Relaxed structures: P4/mbm Nb3Si2(100) on Fm-3m CaO(100)

1 cell of Nb3Si2(100) on 2 of CaO(100), with [001] along [011]; the film is strained by +0.9% and −3.1% in the plane and +0.9% along its normal. The learned potential PET-MAD placed the film on the substrate, for up to three pairs of terminations. DFT then relaxed up to 6 Å on each side of the interface, with the rest of the substrate held and the rest of the film rigid, and the same atoms of each slab alone.

The interface (16 Ca, 12 Nb, 16 O and 8 Si atoms), relaxed in r2SCAN+rVV10:
52
Lattice="3.3892 0 0 0 6.7783 0 0 0 44.8" pbc="T T F"
Ca 1.695 1.692 6.593
O 3.389 3.386 6.624
Ca 1.695 5.081 6.593
O 3.389 6.775 6.624
O 1.694 1.694 8.969
Ca 0.001 3.388 8.959
O 1.694 5.084 8.969
Ca 0.001 6.777 8.959
O 0 0 11.351
Ca 1.695 1.695 11.351
O 0 3.389 11.351
Ca 1.695 5.084 11.351
Ca 0 0 13.747
O 1.695 1.695 13.747
Ca 0 3.389 13.747
O 1.695 5.084 13.747
O 0 0 16.144
Ca 1.695 1.695 16.144
O 0 3.389 16.144
Ca 1.695 5.084 16.144
Ca 0 0 18.54
O 1.695 1.695 18.54
Ca 0 3.389 18.54
O 1.695 5.084 18.54
Ca 1.696 1.69 20.882
O 0.001 3.446 20.943
Ca 1.696 5.11 20.951
O 0.001 6.754 20.96
O 1.697 1.734 23.077
Ca 0.003 3.274 23.317
Ca 0.003 0.193 23.475
O 1.698 5.087 23.558
Nb 1.701 5.079 25.579
Si 1.702 0.916 26.153
Nb 0.008 2.874 26.858
Nb 0.008 6.291 27.691
Si 1.703 4.287 28.079
Nb 1.703 1.745 28.852
Si 1.703 6.012 29.732
Nb 0.008 4.009 30.097
Nb 0.008 0.6 31.107
Si 1.703 2.609 31.412
Nb 1.703 5.158 32.274
Si 1.705 0.925 33.137
Nb 0.01 2.952 33.416
Nb 0.011 6.306 34.452
Si 1.704 4.324 34.808
Nb 1.705 1.772 35.641
Si 1.706 5.987 36.602
Nb 0.01 3.969 36.754
Nb 0.011 0.814 37.646
Si 1.705 2.66 38.231

The slab of Fm-3m CaO(100) alone (16 Ca and 16 O atoms), relaxed in r2SCAN+rVV10:
32
Lattice="3.3892 0 0 0 6.7783 0 0 0 30.24" pbc="T T F"
Ca 1.695 1.692 6.768
O 3.389 3.386 6.799
Ca 1.695 5.081 6.768
O 3.389 6.775 6.799
O 1.694 1.694 9.144
Ca 0.001 3.388 9.134
O 1.694 5.084 9.144
Ca 0.001 6.777 9.134
O 0 0 11.525
Ca 1.695 1.695 11.525
O 0 3.389 11.525
Ca 1.695 5.084 11.525
Ca 0 0 13.922
O 1.695 1.695 13.922
Ca 0 3.389 13.922
O 1.695 5.084 13.922
O 0 0 16.318
Ca 1.695 1.695 16.318
O 0 3.389 16.318
Ca 1.695 5.084 16.318
Ca 0 0 18.715
O 1.695 1.695 18.715
Ca 0 3.389 18.715
O 1.695 5.084 18.715
O 0.001 0.001 21.112
Ca 1.695 1.695 21.103
O 0.001 3.39 21.112
Ca 1.695 5.084 21.103
O 1.695 1.696 23.441
O 1.695 5.085 23.441
Ca 0.001 0.001 23.462
Ca 0.001 3.39 23.462

The strained slab of P4/mbm Nb3Si2(100) alone (12 Nb and 8 Si atoms), relaxed in r2SCAN+rVV10:
20
Lattice="3.3892 0 0 0 6.7783 0 0 0 25.6" pbc="T T F"
Nb 1.708 5.154 6.5
Si 1.708 0.962 6.948
Nb 0.013 2.903 7.661
Nb 0.013 6.293 8.436
Si 1.708 4.304 8.9
Nb 1.708 1.794 9.656
Si 1.708 6.07 10.531
Nb 0.013 4.067 10.9
Nb 0.013 0.657 11.912
Si 1.708 2.666 12.217
Nb 1.708 5.215 13.079
Si 1.71 0.982 13.941
Nb 0.015 3.009 14.22
Nb 0.016 6.363 15.257
Si 1.709 4.381 15.613
Nb 1.71 1.829 16.446
Si 1.711 6.044 17.407
Nb 0.015 4.026 17.558
Nb 0.016 0.871 18.45
Si 1.71 2.717 19.036

The interface (16 Ca, 12 Nb, 16 O and 8 Si atoms), relaxed in r2SCAN+rVV10:
52
Lattice="3.3892 0 0 0 6.7783 0 0 0 44.8" pbc="T T F"
Ca 1.695 1.692 6.695
O 3.389 3.386 6.726
Ca 1.695 5.081 6.695
O 3.389 6.775 6.726
O 1.694 1.694 9.071
Ca 0.001 3.388 9.061
O 1.694 5.084 9.071
Ca 0.001 6.777 9.061
O 0 0 11.453
Ca 1.695 1.695 11.453
O 0 3.389 11.453
Ca 1.695 5.084 11.453
Ca 0 0 13.85
O 1.695 1.695 13.85
Ca 0 3.389 13.85
O 1.695 5.084 13.85
O 0 0 16.246
Ca 1.695 1.695 16.246
O 0 3.389 16.246
Ca 1.695 5.084 16.246
Ca 0 0 18.643
O 1.695 1.695 18.643
Ca 0 3.389 18.643
O 1.695 5.084 18.643
Ca 1.695 1.726 21.005
Ca 1.695 5.068 21.038
O 0.001 6.735 21.028
O 0.001 3.441 21.051
O 1.696 1.697 23.213
Ca 0.002 0.093 23.372
Ca 0.001 3.263 23.604
O 1.697 5.128 23.774
Nb 1.697 5.267 25.875
Si 0.004 0.735 26.196
Nb 0.004 3.234 27.014
Si 0.003 5.719 27.845
Nb 1.698 0.912 28.299
Nb 1.698 4.364 29.27
Si 0.004 2.372 29.553
Nb 0.004 6.592 30.414
Si 0.004 4.059 31.288
Nb 1.698 2.048 31.593
Nb 1.698 5.438 32.65
Si 0.004 0.669 32.955
Nb 0.002 3.211 33.801
Si 0.004 5.765 34.675
Nb 1.699 0.991 34.941
Nb 1.699 4.324 35.951
Si 0.004 2.337 36.307
Nb 0.003 6.576 37.2
Nb 1.699 1.912 38.132
Si 0.003 4.01 38.07

The strained slab of P4/mbm Nb3Si2(100) alone (12 Nb and 8 Si atoms), relaxed in r2SCAN+rVV10:
20
Lattice="3.3892 0 0 0 6.7783 0 0 0 25.6" pbc="T T F"
Si 0.006 0.664 6.782
Nb 1.7 5.292 6.763
Nb 0.006 3.203 7.681
Si 0.006 5.751 8.566
Nb 1.7 0.966 8.942
Nb 1.7 4.391 9.963
Si 0.006 2.395 10.227
Nb 0.006 6.623 11.092
Si 0.006 4.082 11.967
Nb 1.7 2.071 12.272
Nb 1.7 5.461 13.329
Si 0.006 0.692 13.634
Nb 0.004 3.234 14.48
Si 0.006 5.788 15.354
Nb 1.701 1.015 15.62
Nb 1.701 4.348 16.63
Si 0.006 2.36 16.986
Nb 0.005 6.599 17.878
Si 0.005 4.034 18.749
Nb 1.701 1.935 18.81

The interface (16 Ca, 12 Nb, 16 O and 8 Si atoms), relaxed in r2SCAN+rVV10:
52
Lattice="3.3892 0 0 0 6.7783 0 0 0 44.8" pbc="T T F"
Ca 1.695 1.692 6.62
Ca 1.695 5.081 6.62
O 3.389 3.386 6.651
O 3.389 6.775 6.651
O 1.694 1.694 8.995
Ca 0.001 3.388 8.985
O 1.694 5.084 8.995
Ca 0.001 6.777 8.985
O 0 0 11.377
Ca 1.695 1.695 11.377
O 0 3.389 11.377
Ca 1.695 5.084 11.377
Ca 0 0 13.774
O 1.695 1.695 13.774
Ca 0 3.389 13.774
O 1.695 5.084 13.774
O 0 0 16.17
Ca 1.695 1.695 16.17
O 0 3.389 16.17
Ca 1.695 5.084 16.17
Ca 0 0 18.567
O 1.695 1.695 18.567
Ca 0 3.389 18.567
O 1.695 5.084 18.567
Ca 1.695 1.733 20.933
O 0 3.332 20.948
O 0 0.054 20.955
Ca 1.695 5.021 20.955
O 1.695 5.04 23.168
Ca 0.001 6.729 23.251
Ca 0 3.519 23.754
O 1.695 1.661 23.871
Si 0 6.075 25.935
Nb 1.695 1.214 25.988
Si 0 2.696 27.274
Nb 1.694 4.744 27.3
Nb 3.389 0.156 28.369
Si 0 4.343 29.199
Nb 1.694 2.339 29.465
Nb 1.694 5.732 30.588
Si 0 0.99 30.868
Nb 3.388 3.521 31.726
Si 0 6.066 32.589
Nb 1.695 1.299 32.891
Nb 1.695 4.658 33.893
Si 3.389 2.657 34.258
Nb 3.388 0.159 35.127
Si 3.388 4.413 35.872
Nb 1.693 2.401 36.349
Nb 1.693 5.8 37.143
Si 3.388 0.949 37.822
Nb 3.381 3.568 38.241

The strained slab of P4/mbm Nb3Si2(100) alone (12 Nb and 8 Si atoms), relaxed in r2SCAN+rVV10:
20
Lattice="3.3892 0 0 0 6.7783 0 0 0 25.6" pbc="T T F"
Si 0 6.022 6.543
Nb 1.695 1.066 7.135
Nb 1.695 4.676 8.027
Si 0 2.678 8.149
Nb 0 0.095 9.143
Si 0 4.32 9.965
Nb 1.694 2.348 10.323
Nb 1.695 5.699 11.366
Si 0 0.95 11.655
Nb 3.388 3.483 12.516
Si 0 6.029 13.379
Nb 1.695 1.262 13.682
Nb 1.695 4.621 14.684
Si 0 2.62 15.048
Nb 3.388 0.122 15.918
Si 3.388 4.376 16.662
Nb 1.693 2.364 17.14
Nb 1.693 5.762 17.933
Si 3.388 0.912 18.612
Nb 3.381 3.53 19.032
